Relaxed structures from a DFT study of B on Ga's site at the intrinsic stacking fault on (111) in GaSb (F-43m)

They can include metastable forms and reference structures, such as a clean host or a free molecule. Learned potentials proposed many of the starting structures, and made any amorphous part.

A guest at one site (BGa95Sb96), relaxed in r2SCAN:
192
Lattice="13.009 -7.5107 0 0 15.0215 0 0 0 28.3559" pbc="T T T"
Sb 0 0 2.35
Sb 6.507 -3.757 2.635
Sb 10.842 -3.754 2.635
Sb 4.336 -0.002 2.635
Sb 8.672 0 2.634
Sb 2.167 3.757 2.636
Sb 6.501 3.754 2.635
Sb 10.839 3.756 2.635
Sb 0 7.515 2.635
Sb 4.336 7.511 2.634
Sb 8.672 7.509 2.635
Sb 2.17 11.267 2.635
Ga 2.13 -1.229 3.442
Ga 0 2.459 3.441
Ga 10.88 6.282 3.441
Ga 8.676 -5.009 3.518
Ga 6.507 -1.253 3.518
Ga 10.842 -1.249 3.518
Ga 4.333 2.502 3.519
Ga 8.67 2.503 3.518
Ga 2.168 6.262 3.518
Ga 6.503 6.257 3.518
Ga 0 10.018 3.518
Ga 4.339 10.014 3.518
Sb 2.141 -1.236 6.117
Sb -0.001 2.474 6.117
Sb 10.867 6.275 6.117
Sb 8.674 -5.007 6.173
Sb 10.839 -1.254 6.171
Sb 6.502 -1.249 6.171
Sb 4.335 2.503 6.173
Sb 8.675 2.504 6.171
Sb 2.169 6.257 6.171
Sb 6.506 6.262 6.171
Sb 0 10.016 6.173
Sb 4.333 10.015 6.171
Ga 10.846 -6.261 7.047
Ga 4.315 -2.49 7.024
Ga 2.163 1.25 7.046
Ga 0 4.983 7.024
Ga 8.694 5.02 7.024
Ga 0 12.525 7.047
Ga 8.67 -2.504 7.057
Ga 6.505 1.255 7.058
Ga 10.843 1.251 7.058
Ga 4.339 5.007 7.058
Ga 2.166 8.762 7.058
Ga 6.504 8.766 7.058
Sb 10.843 -6.26 9.704
Sb 4.325 -2.497 9.689
Sb 8.671 -2.503 9.712
Sb 2.164 1.251 9.703
Sb 6.504 1.253 9.712
Sb 10.84 1.252 9.712
Sb -0.001 4.995 9.689
Sb 4.336 5.008 9.712
Sb 8.683 5.014 9.688
Sb 2.167 8.762 9.712
Sb 6.503 8.764 9.712
Sb -0.001 12.522 9.704
Ga 10.842 -3.757 10.597
Ga 6.495 -3.749 10.589
Ga 0 0.001 10.601
Ga 4.333 0.001 10.597
Ga 8.672 0.001 10.602
Ga 2.166 3.754 10.597
Ga 6.513 3.761 10.589
Ga 10.842 3.759 10.597
Ga 0 7.501 10.589
Ga 4.336 7.511 10.602
Ga 8.675 7.511 10.597
Ga 2.166 11.269 10.597
Sb 6.499 -3.753 13.265
Sb 10.841 -3.755 13.271
Sb -0.001 0 13.273
Sb 4.334 -0.001 13.271
Sb 8.672 0 13.273
Sb 2.165 3.756 13.271
Sb 6.507 3.758 13.265
Sb 10.839 3.757 13.271
Sb -0.001 7.507 13.265
Sb 4.335 7.511 13.273
Sb 8.672 7.51 13.271
Sb 2.168 11.268 13.271
Ga 10.839 -6.259 14.166
Ga 4.335 -2.504 14.173
Ga 8.669 -2.506 14.163
Ga 13.007 -2.503 14.173
Ga 2.167 1.252 14.166
Ga 6.502 1.254 14.163
Ga 10.842 1.251 14.163
Ga 4.336 5.005 14.163
Ga 8.67 5.007 14.173
Ga 13.007 5.006 14.166
Ga 2.164 8.762 14.163
Ga 6.504 8.765 14.163
Sb 10.841 -6.258 16.837
Sb 4.341 -2.505 16.847
Sb 8.673 -2.504 16.835
Sb 2.169 1.253 16.837
Sb 6.504 1.254 16.835
Sb 10.842 1.253 16.835
Sb 0.001 5.013 16.847
Sb 4.337 5.007 16.835
Sb 8.669 5.006 16.847
Sb 2.168 8.764 16.835
Sb 6.506 8.764 16.835
Sb 0.001 12.518 16.837
Ga 6.513 -3.758 17.74
Ga 10.841 -3.754 17.729
Ga 0.001 0.001 17.724
Ga 4.338 0.002 17.73
Ga 8.674 0.001 17.724
Ga 2.171 3.757 17.73
Ga 6.498 3.753 17.74
Ga 10.843 3.755 17.73
Ga 0.001 7.521 17.74
Ga 4.338 7.512 17.724
Ga 8.673 7.513 17.73
Ga 2.169 11.266 17.73
Sb 6.521 -3.764 20.399
Sb 10.841 -3.753 20.385
Sb 0 0 20.378
Sb 4.338 -0.001 20.386
Sb 8.673 0 20.379
Sb 6.488 3.746 20.399
Sb 2.168 3.758 20.386
Sb 10.839 3.755 20.386
Sb 0 7.53 20.399
Sb 4.336 7.511 20.379
Sb 8.671 7.51 20.386
Sb 2.171 11.266 20.386
Ga 8.693 -5.018 21.301
Ga 2.169 -1.251 21.262
Ga 6.509 -1.255 21.269
Ga 10.843 -1.246 21.269
Ga 0.001 2.504 21.261
Ga 4.317 2.493 21.301
Ga 8.668 2.503 21.269
Ga 2.167 6.265 21.269
Ga 6.501 6.256 21.269
Ga 10.841 6.259 21.262
Ga 0.001 10.038 21.301
Ga 4.342 10.014 21.269
Sb 2.169 -1.251 23.918
Sb 6.51 -1.257 23.925
Sb 10.843 -1.244 23.925
Sb 0 2.504 23.918
Sb 8.666 2.501 23.925
Sb 2.167 6.267 23.925
Sb 6.499 6.254 23.925
Sb 10.841 6.259 23.918
Sb 4.344 10.012 23.925
Sb 8.71 -5.028 23.97
Sb 4.3 2.483 23.97
Sb 0 10.057 23.97
Ga 4.338 -2.503 24.803
Ga 8.681 -2.509 24.811
Ga 6.496 1.248 24.811
Ga 10.843 1.262 24.811
Ga 0.001 5.008 24.803
Ga 4.329 5.002 24.811
Ga 8.673 5.007 24.803
Ga 2.168 8.773 24.811
Ga 6.515 8.759 24.811
Ga 10.892 -6.288 24.87
Ga 2.118 1.223 24.87
Ga 0.001 12.577 24.87
Sb 4.345 -2.509 27.457
Sb 8.712 -2.535 27.463
Sb 6.457 1.234 27.463
Sb 10.85 1.302 27.463
Sb 0 5.017 27.456
Sb 4.297 4.975 27.463
Sb 8.664 5.002 27.457
Sb 6.553 8.745 27.463
Sb 2.16 8.813 27.463
Sb 11.072 -6.392 27.55
Sb 1.938 1.119 27.551
Sb 0 12.785 27.55
Ga 6.52 -3.763 28.337
Ga 10.891 -3.822 28.342
B 0.001 0.001 28.339
Ga 4.254 -0.01 28.342
Ga 8.673 0.001 28.335
Ga 2.118 3.689 28.342
Ga 6.49 3.747 28.337
Ga 10.874 3.833 28.342
Ga 0.001 7.528 28.336
Ga 4.337 7.511 28.335
Ga 8.757 7.501 28.342
Ga 2.136 11.343 28.342
